Relaxed surfaces of AcNiGa (P4/nmm)

Miller indices refer to the conventional cell with roughly a = 4.3 Å, c = 7.5 Å. A slab's termination, or an adsorbate's site, needn't be the most stable one. Unless it was free, the lattice is the bulk crystal's, which may come from another functional.

A (001) slab (4 Ac, 4 Ga and 4 Ni atoms), relaxed in r2SCAN:
12
Lattice="4.3212 0 0 0 4.3212 0 0 0 27.8847" pbc="T T F"
Ac 3.241 3.241 7.952
Ga 1.08 1.08 9.035
Ni 3.241 1.08 10.182
Ni 1.08 3.241 10.182
Ga 3.241 3.241 11.361
Ac 1.08 1.08 12.488
Ac 3.241 3.241 15.397
Ga 1.08 1.08 16.523
Ni 3.241 1.08 17.702
Ni 1.08 3.241 17.702
Ga 3.241 3.241 18.85
Ac 1.08 1.08 19.933

A (103) slab (10 Ac, 10 Ga and 10 Ni atoms), relaxed in r2SCAN:
30
Lattice="4.3212 0 0 0 14.9827 0 0 0 27.5576" pbc="T T F"
Ga 3.241 0.439 8.02
Ac 1.08 13.088 8.167
Ni 1.08 0.69 9.158
Ga 3.241 11.76 10.217
Ni 3.241 14.211 10.212
Ac 1.08 9.341 10.268
Ac 3.241 2.212 10.575
Ni 1.08 12.214 11.267
Ga 1.08 14.672 11.306
Ac 1.08 5.554 12.239
Ga 3.241 7.991 12.239
Ni 3.241 10.433 12.248
Ni 1.08 8.413 13.297
Ga 1.08 10.866 13.317
Ac 3.241 13.305 13.355
Ac 1.08 1.759 14.203
Ga 3.241 4.198 14.241
Ni 3.241 6.651 14.261
Ni 1.08 4.631 15.31
Ga 1.08 7.073 15.318
Ac 3.241 9.509 15.319
Ga 3.241 0.392 16.252
Ni 3.241 2.85 16.29
Ac 1.08 12.852 16.983
Ni 1.08 0.853 17.346
Ga 1.08 3.304 17.34
Ac 3.241 5.723 17.29
Ni 3.241 14.374 18.4
Ac 3.241 1.976 19.39
Ga 1.08 14.625 19.538
